Relaxed structures: P41212 SiO2(001) on R-3m GaGeTe(0001)

3 cells of SiO2(001) on 5 of GaGeTe(0001), with [110] along [10-10]; the film is strained by +0.2% and −3.6% in the plane and +0.1% along its normal. The learned potential PET-MAD placed the film on the substrate, for up to three pairs of terminations. DFT then relaxed up to 6 Å on each side of the interface, with the rest of the substrate held and the rest of the film rigid, and the same atoms of each slab alone.

The strained slab of P41212 SiO2(001) alone (66 O and 33 Si atoms), relaxed in r2SCAN+rVV10:
99
Lattice="0 7.0215 0 -10.1347 -3.5107 0 0 0 33.6" pbc="T T F"
O -9.522 2.842 7.162
Si -9.723 3.586 8.464
O -8.666 -2.12 8.741
O -7.861 0.634 8.919
O -1.029 0.782 8.891
O -4.226 4.498 9.167
Si -2.794 3.767 9.313
O -1.421 4.407 9.312
Si -7.958 -0.914 9.408
O -3.042 2.242 9.742
O -9.419 2.698 9.905
O -6.496 -1.257 10.005
Si -1.911 1.119 10.15
Si -8.612 1.379 10.161
Si -5.323 4.717 10.353
O -9.132 -0.261 10.645
O -2.743 -0.125 10.748
O -6.013 3.307 10.693
O -1.037 1.718 11.406
O -7.743 1.585 11.517
O -4.492 5.2 11.658
Si -9.863 -1.058 11.93
Si -3.138 -1.008 12.021
Si -6.475 2.455 11.973
O -8.716 -2.078 12.415
O -5.296 1.448 12.407
O -1.971 4.975 12.433
O -6.817 3.396 13.246
O -0.034 3.45 13.153
O -3.403 -0.103 13.328
Si -7.772 -2.401 13.688
Si -4.394 1.11 13.688
Si -1.016 4.62 13.688
O -6.87 -1.138 14.119
O -3.492 2.372 14.119
O -0.114 5.883 14.119
O -8.649 -2.808 14.979
O -5.271 0.703 14.979
O -1.893 4.213 14.979
Si -6.511 -0.233 15.404
Si -9.889 3.277 15.404
Si -3.132 3.277 15.404
O -7.736 0.723 15.828
O -0.98 0.723 15.828
O -4.358 4.234 15.828
O -6.162 -1.143 16.69
O -9.54 2.368 16.69
O -2.784 2.368 16.69
Si -8.615 1.122 17.121
Si -1.858 1.122 17.121
Si -5.236 4.632 17.121
O -9.517 -0.14 17.553
O -2.761 -0.14 17.553
O -6.139 3.371 17.553
O -7.739 1.531 18.412
O -0.983 1.531 18.412
O -4.361 5.042 18.412
Si -9.876 -1.047 18.838
Si -3.12 -1.046 18.838
Si -6.498 2.464 18.838
O -8.652 -2.006 19.259
O -5.274 1.505 19.259
O -1.896 5.016 19.259
O -3.467 -0.137 20.124
O -6.845 3.374 20.124
O -0.088 3.374 20.124
Si -7.772 -2.401 20.552
Si -4.394 1.11 20.552
Si -1.016 4.62 20.552
O -6.87 -1.138 20.983
O -3.492 2.372 20.983
O -0.114 5.883 20.983
O -8.655 -2.797 21.845
O -5.277 0.713 21.845
O -1.899 4.224 21.845
Si -6.517 -0.227 22.264
Si -9.895 3.283 22.264
Si -3.139 3.283 22.264
O -7.761 0.7 22.694
O -1.005 0.7 22.694
O -4.383 4.211 22.694
O -6.153 -1.128 23.552
O -9.531 2.383 23.552
O -2.774 2.383 23.552
Si -8.635 1.108 23.984
Si -1.878 1.108 23.984
Si -5.257 4.618 23.984
O -9.54 -0.158 24.412
O -2.784 -0.158 24.412
O -6.162 3.353 24.412
O -7.76 1.573 25.266
O -1.003 1.573 25.266
O -4.381 5.084 25.266
Si -3.875 -0.442 25.569
Si -7.253 3.069 25.569
Si -0.496 3.069 25.569
O -4.403 0.58 26.544
O -7.782 4.09 26.544
O -1.025 4.09 26.544

The interface (20 Ga, 20 Ge, 66 O, 33 Si and 20 Te atoms), relaxed in r2SCAN+rVV10:
159
Lattice="0 7.0215 0 -10.1347 -3.5107 0 0 0 53.76" pbc="T T F"
Te -10.127 -3.508 6.953
Te -8.1 0.002 6.953
Te -4.046 0.002 6.953
Te -6.073 3.513 6.953
Te -2.019 3.513 6.953
Ga -8.101 -2.338 8.21
Ga -10.128 1.173 8.21
Ga -6.074 1.173 8.21
Ga -2.021 1.173 8.21
Ga -4.047 4.684 8.21
Ge -8.107 -2.341 10.633
Ge -6.08 1.17 10.633
Ge -2.026 1.17 10.633
Ge -4.053 4.681 10.633
Ge 0.001 4.681 10.633
Ge -6.081 -1.17 11.445
Ge -8.108 2.34 11.445
Ge -4.054 2.341 11.445
Ge 0 2.341 11.445
Ge -2.027 5.851 11.445
Ga -6.081 -1.17 13.869
Ga -8.108 2.34 13.869
Ga -4.054 2.341 13.869
Ga 0 2.341 13.869
Ga -2.027 5.851 13.869
Te -8.108 0 15.129
Te -4.054 0 15.129
Te 0 0 15.129
Te -6.081 3.511 15.129
Te -2.027 3.511 15.129
Te -6.081 -1.17 18.695
Te -8.108 2.34 18.695
Te -4.054 2.341 18.695
Te 0 2.341 18.695
Te -2.027 5.851 18.695
Ga -8.108 0 19.955
Ga -4.054 0 19.955
Ga 0 0 19.955
Ga -6.081 3.511 19.955
Ga -2.027 3.511 19.955
Ge -8.108 0 22.38
Ge -4.054 0 22.38
Ge 0 0 22.38
Ge -6.081 3.511 22.38
Ge -2.027 3.511 22.38
Ge -8.107 -2.332 23.17
Ge -6.088 1.167 23.174
Ge -2.018 1.169 23.189
Ge -4.043 4.678 23.162
Ge -0.005 4.687 23.202
Ga -8.031 -2.389 25.586
Ga -6.145 1.118 25.59
Ga -2.087 1.122 25.638
Ga -4.186 4.646 25.573
Ga -10.052 1.172 25.654
Te -10.104 -1.212 26.827
Te -4.124 2.308 26.807
Te -6.08 -1.174 26.893
Te -8.088 2.372 26.914
Te -2.111 5.778 26.854
O -7.852 0.148 28.627
O -0.856 0.658 29.081
Si -9.119 -0.461 29.263
O -4.154 4.245 29.316
Si -2.068 -0.222 29.428
O -3.544 0.426 29.628
O -0.227 3.993 29.669
Si -5.369 3.447 29.757
O -6.864 4.022 29.776
O -8.933 -1.526 30.465
O -5.43 2.012 30.454
O -2.015 5.632 30.539
Si -4.479 0.767 30.898
Si -1.147 4.342 30.948
Si -7.936 -2.679 30.961
O -5.412 -0.465 31.344
O -8.763 3.023 31.353
O -2.06 3.082 31.358
O -3.636 1.208 32.207
O -7.097 -2.215 32.272
O -0.271 4.71 32.261
Si -5.792 -1.337 32.65
Si -9.156 2.14 32.643
Si -2.399 2.157 32.63
O -7.928 1.175 33.048
O -1.171 1.197 33.047
O -4.582 4.688 33.052
O -6.081 -0.418 33.94
O -9.486 3.075 33.92
O -2.749 3.064 33.921
Si -7.045 0.811 34.34
Si -0.288 0.811 34.34
Si -3.666 4.322 34.34
O -9.521 -1.437 34.771
O -6.143 2.074 34.771
O -2.765 5.585 34.771
O -7.922 0.404 35.631
O -1.165 0.404 35.631
O -4.543 3.915 35.631
Si -9.161 -0.532 36.056
Si -2.405 -0.532 36.056
Si -5.783 2.979 36.056
O -3.63 0.425 36.48
O -7.008 3.936 36.48
O -0.252 3.936 36.48
O -8.813 -1.441 37.342
O -5.434 2.07 37.342
O -2.056 5.581 37.342
Si -7.887 -2.687 37.773
Si -4.509 0.823 37.773
Si -1.131 4.334 37.773
O -5.411 -0.438 38.206
O -8.79 3.073 38.206
O -2.033 3.073 38.206
O -7.011 -2.278 39.064
O -3.633 1.232 39.064
O -0.255 4.743 39.064
Si -5.77 -1.345 39.49
Si -9.149 2.166 39.49
Si -2.392 2.166 39.49
O -7.925 1.207 39.912
O -1.168 1.207 39.912
O -4.546 4.717 39.912
O -6.117 -0.435 40.776
O -9.495 3.075 40.776
O -2.739 3.075 40.776
Si -7.045 0.811 41.204
Si -0.288 0.811 41.204
Si -3.666 4.322 41.204
O -9.521 -1.437 41.635
O -6.143 2.074 41.635
O -2.765 5.585 41.635
O -7.933 0.425 42.498
O -1.177 0.425 42.498
O -4.555 3.936 42.498
Si -9.174 -0.52 42.913
Si -2.417 -0.52 42.913
Si -5.796 2.991 42.913
O -3.665 0.421 43.315
O -7.043 3.932 43.315
O -0.287 3.931 43.315
O -8.807 -1.407 44.211
O -5.429 2.104 44.211
O -2.05 5.614 44.211
Si -7.906 -2.674 44.624
Si -4.528 0.837 44.624
Si -1.149 4.348 44.624
O -5.48 -0.398 45.046
O -8.858 3.113 45.046
O -2.102 3.113 45.046
O -6.92 -2.343 45.863
O -3.542 1.168 45.863
O -0.164 4.679 45.863
Si -5.469 -1.681 46.014
Si -8.847 1.83 46.014
Si -2.091 1.83 46.014
O -7.659 1.252 46.749
O -0.902 1.252 46.749
O -4.281 4.763 46.749

The strained slab of P41212 SiO2(001) alone (66 O and 33 Si atoms), relaxed in r2SCAN+rVV10:
99
Lattice="0 7.0215 0 -10.1347 -3.5107 0 0 0 33.6" pbc="T T F"
O -9.069 -1.511 7.365
Si -9.775 -1.297 8.687
O -4.06 4.007 8.728
O -0.907 1.032 8.96
O -0.393 3.639 9.074
Si -2.015 0.042 9.318
O -3.524 0.5 9.311
Si -5.361 3.45 9.261
O -6.775 4.161 9.375
O -1.823 5.63 9.886
O -5.529 2.021 10
O -8.945 -1.514 10.122
Si -1.095 4.233 10.359
Si -7.898 -2.631 10.531
Si -4.563 0.844 10.526
O -5.419 -0.447 10.934
O -8.665 3.005 10.863
O -2.147 3.164 10.969
O -0.21 4.691 11.64
O -3.701 1.289 11.819
O -7.102 -2.206 11.889
Si -9.144 2.136 12.126
Si -5.805 -1.328 12.238
Si -2.433 2.215 12.231
O -7.943 1.174 12.612
O -1.214 1.227 12.608
O -4.577 4.699 12.602
O -9.559 3.072 13.393
O -6.074 -0.397 13.523
O -2.744 3.081 13.547
Si -7.064 0.823 13.901
Si -0.307 0.823 13.901
Si -3.686 4.334 13.901
O -9.54 -1.425 14.332
O -6.162 2.086 14.332
O -2.784 5.597 14.332
O -7.941 0.416 15.191
O -1.185 0.416 15.191
O -4.563 3.927 15.191
Si -9.181 -0.52 15.617
Si -2.424 -0.52 15.617
Si -5.802 2.991 15.617
O -3.65 0.437 16.041
O -7.028 3.947 16.041
O -0.271 3.947 16.041
O -8.832 -1.429 16.903
O -5.454 2.081 16.903
O -2.075 5.592 16.903
Si -7.906 -2.676 17.334
Si -4.528 0.835 17.334
Si -1.15 4.346 17.334
O -5.431 -0.427 17.766
O -8.809 3.084 17.766
O -2.052 3.084 17.766
O -7.031 -2.267 18.625
O -3.653 1.244 18.625
O -0.274 4.755 18.625
Si -5.79 -1.333 19.051
Si -9.168 2.178 19.051
Si -2.412 2.178 19.051
O -7.944 1.218 19.472
O -1.188 1.218 19.472
O -4.566 4.729 19.472
O -6.137 -0.424 20.337
O -9.515 3.087 20.337
O -2.758 3.087 20.337
Si -7.064 0.823 20.765
Si -0.307 0.823 20.765
Si -3.686 4.334 20.765
O -9.54 -1.425 21.196
O -6.162 2.086 21.196
O -2.784 5.597 21.196
O -7.952 0.437 22.058
O -1.196 0.437 22.058
O -4.574 3.947 22.058
Si -9.193 -0.509 22.474
Si -2.437 -0.508 22.474
Si -5.815 3.002 22.474
O -3.684 0.432 22.875
O -7.063 3.943 22.875
O -0.306 3.943 22.875
O -8.826 -1.395 23.772
O -5.448 2.115 23.772
O -2.07 5.626 23.772
Si -7.925 -2.662 24.184
Si -4.547 0.848 24.184
Si -1.169 4.359 24.184
O -5.5 -0.386 24.606
O -8.878 3.125 24.606
O -2.121 3.125 24.606
O -6.939 -2.331 25.423
O -3.561 1.179 25.423
O -0.183 4.69 25.423
Si -5.488 -1.669 25.574
Si -8.867 1.841 25.574
Si -2.11 1.841 25.574
O -7.678 1.264 26.309
O -0.922 1.264 26.309
O -4.3 4.775 26.309
